Relaxed surfaces of Sc6WO12 (R-3)

Miller indices refer to the conventional cell with roughly a = 9.2 Å, c = 8.7 Å. A slab's termination, or an adsorbate's site, needn't be the most stable one. Unless it was free, the lattice is the bulk crystal's, which may come from another functional.

A (0001) slab (48 O, 24 Sc and 4 W atoms), relaxed in r2SCAN+rVV10:
76
Lattice="9.2159 0 0 4.608 7.9812 0 0 0 25.705" pbc="T T F"
O 1.637 0.278 7.493
O 8.156 1.279 7.493
O 4.03 6.424 7.493
O 10.341 3.876 7.957
O 7.402 5.068 7.957
O 9.904 7.018 7.957
W 0 0 8.283
Sc 8.432 3.326 8.374
Sc 11.336 5.639 8.374
Sc 7.88 6.998 8.374
Sc 5.968 0.818 8.796
Sc 2.333 2.404 8.796
Sc 5.524 4.759 8.796
O 3.819 0.99 8.985
O 6.449 2.812 8.985
O 3.556 4.179 8.985
O 9.763 1.552 9.526
O 5.679 6.732 9.526
O 12.206 7.679 9.526
O 8.554 3.846 10.405
O 10.824 5.485 10.405
O 8.27 6.632 10.405
O 5.706 1.056 10.851
O 2.67 2.512 10.851
O 5.448 4.413 10.851
Sc 3.716 0.711 11.114
Sc 6.743 2.863 11.114
Sc 3.366 4.408 11.114
W 9.216 5.321 11.499
Sc 9.999 1.992 11.607
Sc 5.941 6.307 11.607
Sc 11.707 7.664 11.607
O 1.866 0.245 11.927
O 8.071 1.494 11.927
O 3.887 6.242 11.927
O 10.145 4.031 12.506
O 7.634 5.161 12.506
O 9.868 6.77 12.506
O 3.956 1.211 13.199
O 6.189 2.82 13.199
O 3.679 3.95 13.199
O 9.937 1.739 13.778
O 5.753 6.487 13.778
O 11.958 7.736 13.778
Sc 2.117 0.318 14.098
Sc 7.882 1.674 14.098
Sc 3.825 5.989 14.098
W 4.608 2.66 14.206
Sc 10.458 3.573 14.591
Sc 7.081 5.119 14.591
Sc 10.108 7.27 14.591
O 8.376 3.568 14.854
O 11.154 5.469 14.854
O 8.118 6.925 14.854
O 5.554 1.349 15.3
O 2.999 2.496 15.3
O 5.27 4.135 15.3
O 1.618 0.302 16.179
O 8.145 1.25 16.179
O 4.061 6.429 16.179
O 10.268 3.802 16.72
O 7.375 5.169 16.72
O 10.005 6.991 16.72
Sc 8.3 3.222 16.909
Sc 11.491 5.577 16.909
Sc 7.856 7.163 16.909
Sc 5.944 0.984 17.331
Sc 2.488 2.342 17.331
Sc 5.392 4.656 17.331
W 0 0 17.422
O 3.92 0.963 17.748
O 6.422 2.913 17.748
O 3.482 4.105 17.748
O 9.794 1.557 18.212
O 5.668 6.702 18.212
O 12.186 7.703 18.212

A (10-11) slab (24 O, 12 Sc and 2 W atoms), relaxed in r2SCAN+rVV10:
38
Lattice="6.0611 0 0 -0.9453 5.9869 0 0 0 25.7134" pbc="T T F"
O 5.211 2.869 7.485
O 2.702 1.333 7.551
Sc 0.83 2.1 7.879
O -0.444 5.942 8.175
Sc 1.584 5.588 8.433
O 2.015 3.65 8.668
Sc 3.839 2.513 8.771
O 4.183 0.331 9.475
O 0.349 1.834 9.882
W 4.991 5.94 9.966
O 4.763 4.101 10.137
O 0.868 5.555 10.417
Sc 1.311 3.442 10.787
O 3.014 2.321 10.887
O 5.445 0.2 11.774
Sc 3.241 0.512 11.822
Sc 4.185 3.569 12.168
O 0.143 3.062 12.407
O 2.368 4.462 12.362
O 4.027 1.819 13.306
O 1.802 0.419 13.351
Sc -0.015 1.312 13.546
Sc 0.93 4.368 13.892
O 4.787 4.681 13.94
O 1.157 2.56 14.827
Sc 2.859 1.438 14.927
O 2.357 5.313 15.296
O 5.469 0.78 15.576
W 4.295 4.927 15.747
O 3.822 3.046 15.832
O -0.012 4.55 16.239
Sc 0.331 2.368 16.942
O 2.155 1.231 17.045
Sc 1.642 5.279 17.28
O 3.669 4.926 17.538
Sc 3.341 2.781 17.834
O 5.021 2.011 18.228
O 1.468 3.548 18.163

A (0001) slab (72 O, 36 Sc and 6 W atoms), relaxed in r2SCAN+rVV10 with the first 38 atoms held:
114
Lattice="9.2159 0 0 4.608 7.9812 0 0 0 31.5105" pbc="T T F"
O 3.989 1.179 13.255
O 6.201 2.865 13.255
O 3.634 3.937 13.255
O 9.99 1.731 13.772
O 5.72 6.446 13.772
O 11.938 7.786 13.772
Sc 2.152 0.268 14.064
Sc 7.908 1.73 14.064
Sc 3.764 5.984 14.064
W 4.608 2.66 14.304
Sc 10.524 3.591 14.544
Sc 7.064 5.053 14.544
Sc 10.06 7.319 14.544
O 8.442 3.59 14.836
O 11.102 5.516 14.836
O 8.104 6.856 14.836
O 5.582 1.384 15.352
O 3.015 2.456 15.352
O 5.227 4.142 15.352
O 1.593 0.205 16.158
O 8.242 1.277 16.158
O 3.989 6.5 16.158
O 10.328 3.785 16.675
O 7.33 5.125 16.675
O 9.99 7.052 16.675
Sc 8.372 3.323 16.966
Sc 11.368 5.588 16.966
Sc 7.908 7.051 16.966
W 0 0 17.207
Sc 5.916 0.93 17.447
Sc 2.456 2.393 17.447
Sc 5.452 4.658 17.447
O 3.834 0.93 17.739
O 6.494 2.856 17.739
O 3.496 4.196 17.739
O 9.835 1.482 18.255
O 5.582 6.704 18.255
O 12.231 7.777 18.255
O 1.639 0.29 7.516
O 8.146 1.274 7.516
O 4.039 6.417 7.516
O 10.336 3.856 7.942
O 7.387 5.083 7.942
O 9.925 7.023 7.942
W 0 0 8.308
Sc 8.409 3.343 8.357
Sc 11.332 5.611 8.357
Sc 7.906 7.009 8.357
Sc 5.987 0.831 8.796
Sc 2.334 2.381 8.796
Sc 5.502 4.769 8.796
O 3.84 0.989 8.986
O 6.439 2.831 8.986
O 3.545 4.161 8.986
O 9.774 1.537 9.55
O 5.66 6.729 9.55
O 12.213 7.696 9.55
O 8.537 3.862 10.372
O 10.819 5.462 10.372
O 8.292 6.638 10.372
O 5.721 1.089 10.861
O 2.691 2.482 10.861
O 5.412 4.41 10.861
Sc 3.75 0.696 11.137
Sc 6.738 2.899 11.137
Sc 3.336 4.386 11.137
W 9.216 5.321 11.461
Sc 10.031 1.972 11.616
Sc 5.908 6.289 11.616
Sc 11.709 7.702 11.616
O 1.895 0.213 11.938
O 8.084 1.535 11.938
O 3.845 6.234 11.938
O 10.155 4.027 12.463
O 7.626 5.154 12.463
O 9.866 6.781 12.463
O 8.565 3.861 19.048
O 10.806 5.488 19.048
O 8.277 6.614 19.048
O 5.74 1.126 19.573
O 2.713 2.448 19.573
O 5.371 4.408 19.573
Sc 3.793 0.689 19.895
Sc 6.723 2.94 19.895
Sc 3.308 4.352 19.895
W 9.216 5.321 20.05
Sc 10.074 1.964 20.373
Sc 5.88 6.256 20.373
Sc 11.694 7.742 20.373
O 1.917 0.178 20.649
O 8.103 1.571 20.649
O 3.804 6.232 20.649
O 10.14 4.003 21.139
O 7.613 5.179 21.139
O 9.895 6.78 21.139
O 4.05 1.123 21.961
O 6.218 2.946 21.961
O 3.555 3.912 21.961
O 9.984 1.671 22.524
O 5.671 6.481 22.524
O 11.993 7.81 22.524
Sc 2.274 0.28 22.714
Sc 7.837 1.829 22.714
Sc 3.713 5.872 22.714
W 4.608 2.66 23.203
Sc 10.526 3.633 23.154
Sc 7.099 5.03 23.154
Sc 10.023 7.299 23.154
O 8.507 3.618 23.569
O 11.045 5.558 23.569
O 8.096 6.786 23.569
O 5.678 1.386 23.994
O 2.969 2.371 23.994
O 5.177 4.224 23.994
